Relaxed structures from a DFT study of SiCl4 adsorbed on bare diamond(100), with symmetric dimers (2×1)

They can include metastable forms and reference structures, such as a clean host or a free molecule. Learned potentials proposed many of the starting structures, and made any amorphous part.

A slab (C128Cl4H16Si), relaxed in r2SCAN+rVV10 with the first 64 atoms held:
149
Lattice="10.0616 0 0 0 10.0616 0 0 0 28" pbc="T T F"
H 0.001 0.067 5
H 2.516 0.067 5
H 5.032 0.066 5
H 7.547 0.067 5
H 0.001 2.549 5.038
H 2.516 2.549 5.038
H 5.032 2.549 5.038
H 7.547 2.549 5.038
H 0 5.096 5.001
H 2.516 5.096 5.001
H 5.031 5.096 5.001
H 7.546 5.096 5.001
H 0 7.579 5.038
H 2.516 7.579 5.038
H 5.031 7.579 5.038
H 7.546 7.579 5.038
C 0.001 0.481 6.013
C 2.516 0.481 6.013
C 5.032 0.481 6.013
C 7.547 0.481 6.013
C 0.001 2.103 6.038
C 2.516 2.103 6.038
C 5.032 2.103 6.038
C 7.547 2.103 6.038
C 0.001 5.511 6.014
C 2.516 5.511 6.014
C 5.031 5.511 6.014
C 7.547 5.511 6.014
C 0 7.133 6.038
C 2.516 7.133 6.038
C 5.031 7.133 6.038
C 7.547 7.133 6.038
C 1.258 0.115 6.818
C 3.774 0.115 6.818
C 6.289 0.115 6.818
C 8.805 0.115 6.818
C 1.258 5.146 6.818
C 3.774 5.146 6.818
C 6.289 5.146 6.818
C 8.804 5.146 6.818
C 1.258 2.451 6.853
C 3.774 2.451 6.853
C 6.289 2.451 6.853
C 8.805 2.451 6.853
C 1.258 7.481 6.852
C 3.774 7.481 6.853
C 6.289 7.481 6.853
C 8.804 7.481 6.853
C 1.258 3.819 7.641
C 3.774 3.819 7.641
C 6.289 3.819 7.641
C 8.804 3.819 7.641
C 1.258 8.85 7.641
C 3.774 8.85 7.641
C 6.289 8.85 7.641
C 8.804 8.85 7.641
C 1.258 1.255 7.83
C 3.774 1.255 7.829
C 6.289 1.255 7.83
C 8.805 1.255 7.829
C 1.258 6.286 7.829
C 3.774 6.286 7.83
C 6.289 6.286 7.83
C 8.804 6.286 7.83
C 0 3.821 8.565
C 2.516 3.821 8.565
C 5.031 3.821 8.565
C 7.547 3.821 8.565
C 0 8.851 8.565
C 2.516 8.851 8.565
C 5.031 8.852 8.565
C 7.547 8.852 8.566
C 0.001 1.257 8.682
C 2.516 1.258 8.681
C 5.031 1.258 8.682
C 7.547 1.258 8.681
C 0 6.288 8.681
C 2.516 6.288 8.681
C 5.032 6.288 8.681
C 7.547 6.288 8.681
C 0 2.565 9.438
C 2.516 2.565 9.438
C 5.031 2.564 9.438
C 7.547 2.564 9.438
C 0.001 7.596 9.438
C 2.516 7.595 9.438
C 5.031 7.596 9.438
C 7.547 7.595 9.438
C 0.001 0.014 9.601
C 2.516 0.014 9.601
C 5.031 0.014 9.601
C 7.547 0.014 9.601
C 0.001 5.045 9.601
C 2.516 5.045 9.601
C 5.031 5.045 9.601
C 7.547 5.045 9.601
C 1.258 2.567 10.275
C 3.774 2.568 10.275
C 6.289 2.567 10.275
C 8.805 2.567 10.275
C 1.258 7.597 10.275
C 3.773 7.596 10.274
C 6.289 7.597 10.274
C 8.805 7.597 10.275
C 1.258 0.014 10.544
C 3.774 0.014 10.544
C 6.289 0.014 10.544
C 8.804 0.014 10.544
C 1.258 5.045 10.543
C 3.774 5.045 10.543
C 6.289 5.045 10.543
C 8.805 5.045 10.544
C 1.258 1.378 11.329
C 3.774 1.378 11.329
C 6.289 1.378 11.33
C 8.805 1.378 11.329
C 1.258 6.408 11.328
C 3.773 6.408 11.327
C 6.289 6.408 11.327
C 8.804 6.408 11.329
C 1.258 3.709 11.353
C 3.774 3.708 11.352
C 6.289 3.708 11.352
C 8.805 3.709 11.354
C 1.258 8.739 11.354
C 3.774 8.738 11.353
C 6.289 8.739 11.353
C 8.805 8.739 11.354
C 0.001 1.85 12.012
C 2.516 1.853 12.008
C 5.031 1.853 12.009
C 7.546 1.851 12.009
C 0.001 3.224 12.025
C 2.516 3.227 12.027
C 5.031 3.227 12.028
C 7.547 3.225 12.026
C 0.001 6.88 12.01
C 2.516 6.878 12.013
C 5.031 6.88 12.008
C 7.547 6.878 12.013
C 0.001 8.255 12.028
C 2.516 8.252 12.022
C 5.031 8.254 12.025
C 7.546 8.252 12.023
Cl 6.566 0.034 14.782
Cl 3.266 0.114 14.785
Si 4.901 9.466 15.75
Cl 4.849 7.449 15.795
Cl 4.922 0.124 17.638

A slab (C128Cl4H16Si), relaxed in r2SCAN+rVV10 with the first 64 atoms held:
149
Lattice="10.0616 0 0 0 10.0616 0 0 0 28" pbc="T T F"
H 0.001 0.067 5
H 2.516 0.067 5
H 5.032 0.066 5
H 7.547 0.067 5
H 0.001 2.549 5.038
H 2.516 2.549 5.038
H 5.032 2.549 5.038
H 7.547 2.549 5.038
H 0 5.096 5.001
H 2.516 5.096 5.001
H 5.031 5.096 5.001
H 7.546 5.096 5.001
H 0 7.579 5.038
H 2.516 7.579 5.038
H 5.031 7.579 5.038
H 7.546 7.579 5.038
C 0.001 0.481 6.013
C 2.516 0.481 6.013
C 5.032 0.481 6.013
C 7.547 0.481 6.013
C 0.001 2.103 6.038
C 2.516 2.103 6.038
C 5.032 2.103 6.038
C 7.547 2.103 6.038
C 0.001 5.511 6.014
C 2.516 5.511 6.014
C 5.031 5.511 6.014
C 7.547 5.511 6.014
C 0 7.133 6.038
C 2.516 7.133 6.038
C 5.031 7.133 6.038
C 7.547 7.133 6.038
C 1.258 0.115 6.818
C 3.774 0.115 6.818
C 6.289 0.115 6.818
C 8.805 0.115 6.818
C 1.258 5.146 6.818
C 3.774 5.146 6.818
C 6.289 5.146 6.818
C 8.804 5.146 6.818
C 1.258 2.451 6.853
C 3.774 2.451 6.853
C 6.289 2.451 6.853
C 8.805 2.451 6.853
C 1.258 7.481 6.852
C 3.774 7.481 6.853
C 6.289 7.481 6.853
C 8.804 7.481 6.853
C 1.258 3.819 7.641
C 3.774 3.819 7.641
C 6.289 3.819 7.641
C 8.804 3.819 7.641
C 1.258 8.85 7.641
C 3.774 8.85 7.641
C 6.289 8.85 7.641
C 8.804 8.85 7.641
C 1.258 1.255 7.83
C 3.774 1.255 7.829
C 6.289 1.255 7.83
C 8.805 1.255 7.829
C 1.258 6.286 7.829
C 3.774 6.286 7.83
C 6.289 6.286 7.83
C 8.804 6.286 7.83
C 0 3.821 8.565
C 2.516 3.821 8.565
C 5.031 3.821 8.565
C 7.546 3.821 8.565
C 0 8.851 8.565
C 2.516 8.852 8.565
C 5.031 8.852 8.566
C 7.546 8.851 8.565
C 0.001 1.258 8.682
C 2.516 1.257 8.681
C 5.031 1.257 8.681
C 7.547 1.258 8.681
C 0.001 6.288 8.681
C 2.516 6.288 8.681
C 5.031 6.288 8.682
C 7.546 6.288 8.681
C 0.001 2.564 9.438
C 2.516 2.564 9.438
C 5.031 2.564 9.438
C 7.547 2.565 9.438
C 0.001 7.596 9.438
C 2.516 7.595 9.438
C 5.031 7.596 9.438
C 7.546 7.595 9.438
C 0 0.014 9.601
C 2.516 0.014 9.601
C 5.031 0.014 9.601
C 7.547 0.014 9.601
C 0.001 5.045 9.6
C 2.516 5.045 9.601
C 5.031 5.045 9.601
C 7.546 5.045 9.601
C 1.258 2.567 10.275
C 3.773 2.566 10.275
C 6.288 2.567 10.274
C 8.805 2.568 10.275
C 1.259 7.597 10.274
C 3.774 7.597 10.275
C 6.289 7.596 10.275
C 8.804 7.596 10.274
C 1.258 0.014 10.544
C 3.773 0.014 10.544
C 6.289 0.014 10.544
C 8.804 0.014 10.544
C 1.258 5.045 10.543
C 3.774 5.045 10.544
C 6.288 5.045 10.543
C 8.805 5.045 10.543
C 1.258 1.378 11.33
C 3.773 1.378 11.329
C 6.289 1.378 11.329
C 8.804 1.378 11.329
C 1.259 6.408 11.326
C 3.773 6.408 11.329
C 6.289 6.408 11.328
C 8.804 6.408 11.327
C 1.258 3.708 11.352
C 3.773 3.709 11.354
C 6.288 3.709 11.353
C 8.804 3.709 11.352
C 1.258 8.739 11.353
C 3.774 8.739 11.354
C 6.289 8.739 11.354
C 8.804 8.738 11.353
C 2.515 1.85 12.012
C 5.031 1.849 12.012
C 0 1.853 12.009
C 7.547 1.854 12.006
C 0 3.227 12.028
C 2.516 3.225 12.026
C 5.031 3.224 12.025
C 7.546 3.228 12.027
C 0.001 6.879 12.008
C 2.516 6.879 12.012
C 5.031 6.88 12.01
C 7.547 6.877 12.013
C 0.001 8.253 12.023
C 2.515 8.253 12.025
C 5.031 8.255 12.028
C 7.547 8.251 12.022
Cl 7.865 0.106 14.783
Cl 1.101 10.007 14.812
Cl 9.367 7.374 15.724
Si 9.472 9.39 15.742
Cl 9.487 10.053 17.651

A slab (C128Cl4H16Si), relaxed in r2SCAN+rVV10 with the first 64 atoms held:
149
Lattice="10.0616 0 0 0 10.0616 0 0 0 28" pbc="T T F"
H 0.001 0.067 5
H 2.516 0.067 5
H 5.032 0.066 5
H 7.547 0.067 5
H 0.001 2.549 5.038
H 2.516 2.549 5.038
H 5.032 2.549 5.038
H 7.547 2.549 5.038
H 0 5.096 5.001
H 2.516 5.096 5.001
H 5.031 5.096 5.001
H 7.546 5.096 5.001
H 0 7.579 5.038
H 2.516 7.579 5.038
H 5.031 7.579 5.038
H 7.546 7.579 5.038
C 0.001 0.481 6.013
C 2.516 0.481 6.013
C 5.032 0.481 6.013
C 7.547 0.481 6.013
C 0.001 2.103 6.038
C 2.516 2.103 6.038
C 5.032 2.103 6.038
C 7.547 2.103 6.038
C 0.001 5.511 6.014
C 2.516 5.511 6.014
C 5.031 5.511 6.014
C 7.547 5.511 6.014
C 0 7.133 6.038
C 2.516 7.133 6.038
C 5.031 7.133 6.038
C 7.547 7.133 6.038
C 1.258 0.115 6.818
C 3.774 0.115 6.818
C 6.289 0.115 6.818
C 8.805 0.115 6.818
C 1.258 5.146 6.818
C 3.774 5.146 6.818
C 6.289 5.146 6.818
C 8.804 5.146 6.818
C 1.258 2.451 6.853
C 3.774 2.451 6.853
C 6.289 2.451 6.853
C 8.805 2.451 6.853
C 1.258 7.481 6.852
C 3.774 7.481 6.853
C 6.289 7.481 6.853
C 8.804 7.481 6.853
C 1.258 3.819 7.641
C 3.774 3.819 7.641
C 6.289 3.819 7.641
C 8.804 3.819 7.641
C 1.258 8.85 7.641
C 3.774 8.85 7.641
C 6.289 8.85 7.641
C 8.804 8.85 7.641
C 1.258 1.255 7.83
C 3.774 1.255 7.829
C 6.289 1.255 7.83
C 8.805 1.255 7.829
C 1.258 6.286 7.829
C 3.774 6.286 7.83
C 6.289 6.286 7.83
C 8.804 6.286 7.83
C 0 3.821 8.565
C 2.516 3.821 8.565
C 5.031 3.821 8.565
C 7.547 3.821 8.565
C 0 8.852 8.565
C 2.516 8.851 8.565
C 5.031 8.852 8.566
C 7.546 8.851 8.566
C 0.001 1.258 8.682
C 2.516 1.258 8.681
C 5.031 1.257 8.681
C 7.547 1.258 8.681
C 0 6.288 8.681
C 2.516 6.288 8.681
C 5.031 6.288 8.682
C 7.546 6.288 8.681
C 0.001 2.564 9.438
C 2.516 2.564 9.438
C 5.031 2.564 9.438
C 7.547 2.564 9.438
C 0.001 7.596 9.438
C 2.516 7.595 9.438
C 5.031 7.596 9.438
C 7.546 7.595 9.438
C 0.001 0.014 9.601
C 2.516 0.014 9.601
C 5.031 0.014 9.601
C 7.547 0.014 9.601
C 0.001 5.045 9.6
C 2.516 5.045 9.6
C 5.031 5.045 9.601
C 7.547 5.045 9.601
C 1.258 2.567 10.275
C 3.774 2.567 10.275
C 6.289 2.567 10.275
C 8.805 2.568 10.275
C 1.258 7.597 10.274
C 3.774 7.597 10.275
C 6.289 7.597 10.275
C 8.804 7.596 10.274
C 1.258 0.014 10.544
C 3.773 0.014 10.544
C 6.289 0.014 10.544
C 8.804 0.014 10.544
C 1.258 5.045 10.543
C 3.774 5.045 10.543
C 6.289 5.045 10.544
C 8.804 5.045 10.543
C 1.258 1.378 11.329
C 3.774 1.378 11.329
C 6.289 1.378 11.329
C 8.805 1.378 11.329
C 1.259 6.408 11.327
C 3.773 6.408 11.328
C 6.289 6.408 11.329
C 8.804 6.408 11.327
C 1.258 3.708 11.352
C 3.774 3.709 11.353
C 6.289 3.709 11.353
C 8.804 3.708 11.352
C 1.258 8.739 11.353
C 3.774 8.739 11.354
C 6.289 8.739 11.354
C 8.805 8.738 11.353
C 5.031 1.849 12.012
C 0.001 1.852 12.008
C 2.516 1.852 12.008
C 7.547 1.852 12.008
C 0.001 3.227 12.028
C 2.516 3.226 12.026
C 5.031 3.224 12.025
C 7.547 3.226 12.026
C 0.001 6.88 12.007
C 2.516 6.878 12.013
C 5.031 6.88 12.01
C 7.547 6.878 12.013
C 0.001 8.254 12.025
C 2.515 8.252 12.022
C 5.031 8.255 12.028
C 7.547 8.252 12.022
Cl 1.634 0.059 14.774
Cl 8.395 0.062 14.774
Si 10.045 9.464 15.748
Cl 10.043 7.446 15.818
Cl 10.045 0.147 17.626

A slab (C128Cl4H16Si), relaxed in r2SCAN+rVV10 with the first 64 atoms held:
149
Lattice="10.0616 0 0 0 10.0616 0 0 0 28" pbc="T T F"
H 0.001 0.067 5
H 2.516 0.067 5
H 5.032 0.066 5
H 7.547 0.067 5
H 0.001 2.549 5.038
H 2.516 2.549 5.038
H 5.032 2.549 5.038
H 7.547 2.549 5.038
H 0 5.096 5.001
H 2.516 5.096 5.001
H 5.031 5.096 5.001
H 7.546 5.096 5.001
H 0 7.579 5.038
H 2.516 7.579 5.038
H 5.031 7.579 5.038
H 7.546 7.579 5.038
C 0.001 0.481 6.013
C 2.516 0.481 6.013
C 5.032 0.481 6.013
C 7.547 0.481 6.013
C 0.001 2.103 6.038
C 2.516 2.103 6.038
C 5.032 2.103 6.038
C 7.547 2.103 6.038
C 0.001 5.511 6.014
C 2.516 5.511 6.014
C 5.031 5.511 6.014
C 7.547 5.511 6.014
C 0 7.133 6.038
C 2.516 7.133 6.038
C 5.031 7.133 6.038
C 7.547 7.133 6.038
C 1.258 0.115 6.818
C 3.774 0.115 6.818
C 6.289 0.115 6.818
C 8.805 0.115 6.818
C 1.258 5.146 6.818
C 3.774 5.146 6.818
C 6.289 5.146 6.818
C 8.804 5.146 6.818
C 1.258 2.451 6.853
C 3.774 2.451 6.853
C 6.289 2.451 6.853
C 8.805 2.451 6.853
C 1.258 7.481 6.852
C 3.774 7.481 6.853
C 6.289 7.481 6.853
C 8.804 7.481 6.853
C 1.258 3.819 7.641
C 3.774 3.819 7.641
C 6.289 3.819 7.641
C 8.804 3.819 7.641
C 1.258 8.85 7.641
C 3.774 8.85 7.641
C 6.289 8.85 7.641
C 8.804 8.85 7.641
C 1.258 1.255 7.83
C 3.774 1.255 7.829
C 6.289 1.255 7.83
C 8.805 1.255 7.829
C 1.258 6.286 7.829
C 3.774 6.286 7.83
C 6.289 6.286 7.83
C 8.804 6.286 7.83
C 0.001 3.821 8.565
C 2.516 3.821 8.565
C 5.031 3.821 8.565
C 7.547 3.821 8.565
C 0 8.851 8.565
C 2.516 8.852 8.565
C 5.031 8.852 8.566
C 7.547 8.852 8.566
C 0.001 1.258 8.682
C 2.516 1.258 8.681
C 5.031 1.258 8.682
C 7.547 1.257 8.681
C 0.001 6.288 8.681
C 2.516 6.288 8.681
C 5.031 6.288 8.682
C 7.547 6.288 8.681
C 0.001 2.565 9.438
C 2.516 2.564 9.438
C 5.031 2.565 9.438
C 7.547 2.564 9.438
C 0.001 7.595 9.438
C 2.516 7.596 9.438
C 5.031 7.595 9.438
C 7.547 7.595 9.438
C 0 0.014 9.601
C 2.516 0.014 9.601
C 5.031 0.014 9.601
C 7.547 0.014 9.601
C 0.001 5.045 9.601
C 2.516 5.045 9.601
C 5.031 5.045 9.601
C 7.547 5.045 9.6
C 1.259 2.567 10.275
C 3.773 2.567 10.275
C 6.289 2.567 10.274
C 8.805 2.567 10.274
C 1.258 7.597 10.275
C 3.773 7.597 10.275
C 6.289 7.596 10.275
C 8.804 7.596 10.275
C 1.258 0.014 10.544
C 3.774 0.014 10.544
C 6.289 0.014 10.544
C 8.804 0.014 10.544
C 1.258 5.045 10.543
C 3.773 5.045 10.543
C 6.289 5.045 10.543
C 8.804 5.045 10.543
C 1.258 1.378 11.329
C 3.773 1.378 11.329
C 6.289 1.378 11.328
C 8.804 1.378 11.328
C 1.258 6.408 11.329
C 3.773 6.408 11.328
C 6.289 6.408 11.327
C 8.804 6.408 11.327
C 1.258 3.709 11.353
C 3.774 3.709 11.353
C 6.289 3.709 11.352
C 8.805 3.708 11.351
C 1.258 8.739 11.354
C 3.773 8.739 11.354
C 6.289 8.739 11.354
C 8.804 8.739 11.354
C 2.516 1.85 12.012
C 0 1.853 12.007
C 5.032 1.853 12.006
C 7.547 1.85 12.01
C 0 3.227 12.028
C 2.516 3.225 12.025
C 5.031 3.227 12.028
C 7.547 3.225 12.022
C 0.001 6.879 12.011
C 2.516 6.88 12.01
C 5.031 6.878 12.011
C 7.547 6.878 12.013
C 0 8.253 12.025
C 2.516 8.255 12.027
C 5.031 8.252 12.023
C 7.547 8.252 12.024
Cl 9.087 0.04 14.781
Cl 5.786 10.055 14.772
Si 7.425 0.686 15.743
Cl 7.396 2.704 15.793
Cl 7.429 10.024 17.63

A slab (C128Cl4H16Si), relaxed in r2SCAN+rVV10 with the first 64 atoms held:
149
Lattice="10.0616 0 0 0 10.0616 0 0 0 28" pbc="T T F"
H 0.001 0.067 5
H 2.516 0.067 5
H 5.032 0.066 5
H 7.547 0.067 5
H 0.001 2.549 5.038
H 2.516 2.549 5.038
H 5.032 2.549 5.038
H 7.547 2.549 5.038
H 0 5.096 5.001
H 2.516 5.096 5.001
H 5.031 5.096 5.001
H 7.546 5.096 5.001
H 0 7.579 5.038
H 2.516 7.579 5.038
H 5.031 7.579 5.038
H 7.546 7.579 5.038
C 0.001 0.481 6.013
C 2.516 0.481 6.013
C 5.032 0.481 6.013
C 7.547 0.481 6.013
C 0.001 2.103 6.038
C 2.516 2.103 6.038
C 5.032 2.103 6.038
C 7.547 2.103 6.038
C 0.001 5.511 6.014
C 2.516 5.511 6.014
C 5.031 5.511 6.014
C 7.547 5.511 6.014
C 0 7.133 6.038
C 2.516 7.133 6.038
C 5.031 7.133 6.038
C 7.547 7.133 6.038
C 1.258 0.115 6.818
C 3.774 0.115 6.818
C 6.289 0.115 6.818
C 8.805 0.115 6.818
C 1.258 5.146 6.818
C 3.774 5.146 6.818
C 6.289 5.146 6.818
C 8.804 5.146 6.818
C 1.258 2.451 6.853
C 3.774 2.451 6.853
C 6.289 2.451 6.853
C 8.805 2.451 6.853
C 1.258 7.481 6.852
C 3.774 7.481 6.853
C 6.289 7.481 6.853
C 8.804 7.481 6.853
C 1.258 3.819 7.641
C 3.774 3.819 7.641
C 6.289 3.819 7.641
C 8.804 3.819 7.641
C 1.258 8.85 7.641
C 3.774 8.85 7.641
C 6.289 8.85 7.641
C 8.804 8.85 7.641
C 1.258 1.255 7.83
C 3.774 1.255 7.829
C 6.289 1.255 7.83
C 8.805 1.255 7.829
C 1.258 6.286 7.829
C 3.774 6.286 7.83
C 6.289 6.286 7.83
C 8.804 6.286 7.83
C 0.002 3.82 8.562
C 2.516 3.82 8.564
C 5.03 3.82 8.562
C 7.547 3.82 8.56
C 5.036 8.85 8.572
C 10.057 8.85 8.572
C 2.516 8.852 8.563
C 7.547 8.852 8.567
C 0.001 1.256 8.681
C 2.516 1.257 8.681
C 5.031 1.256 8.681
C 7.547 1.258 8.68
C 2.516 6.288 8.679
C 5.035 6.291 8.686
C 7.547 6.29 8.68
C 10.059 6.291 8.685
C 0.003 2.563 9.434
C 2.516 2.564 9.437
C 5.029 2.563 9.434
C 7.547 2.566 9.432
C 2.516 7.595 9.433
C 7.547 7.598 9.443
C 5.043 7.596 9.456
C 10.05 7.596 9.456
C 2.516 0.014 9.601
C 5.033 0.011 9.603
C 7.547 0.014 9.601
C 10.06 0.011 9.603
C 0.001 5.044 9.594
C 2.516 5.043 9.597
C 5.031 5.044 9.594
C 7.547 5.042 9.588
C 1.259 2.566 10.273
C 3.773 2.566 10.273
C 6.285 2.57 10.266
C 8.808 2.57 10.266
C 1.259 7.595 10.272
C 3.773 7.595 10.272
C 6.324 7.599 10.309
C 8.77 7.599 10.309
C 1.258 0.013 10.544
C 3.774 0.013 10.544
C 6.293 0.014 10.545
C 8.801 0.014 10.545
C 1.259 5.043 10.537
C 3.773 5.043 10.537
C 6.289 5.042 10.525
C 8.805 5.042 10.525
C 1.257 1.379 11.329
C 3.775 1.379 11.329
C 6.288 1.383 11.318
C 8.805 1.383 11.318
C 6.289 3.709 11.336
C 8.804 3.709 11.336
C 1.257 6.404 11.319
C 3.775 6.404 11.319
C 6.302 6.403 11.309
C 8.792 6.403 11.309
C 1.259 8.736 11.35
C 1.258 3.709 11.35
C 3.773 3.709 11.35
C 3.773 8.736 11.35
C 6.307 8.739 11.377
C 8.786 8.739 11.377
C 2.516 1.851 12.01
C 5.034 1.853 12.009
C 7.547 1.871 11.974
C 10.06 1.853 12.009
C 2.516 3.226 12.023
C 5.034 3.228 12.018
C 7.547 3.237 12.012
C 10.06 3.228 12.018
C 2.516 6.875 12.007
C 5.037 6.87 11.992
C 10.057 6.87 11.991
C 0 8.245 12.007
C 2.516 8.248 12.026
C 5.032 8.245 12.006
C 7.547 6.718 12.13
C 7.547 8.37 12.246
Cl 7.546 5.792 13.659
Si 7.546 8.885 14.13
Cl 7.547 0.83 14.472
Cl 5.876 8.26 15.106
Cl 9.215 8.258 15.108
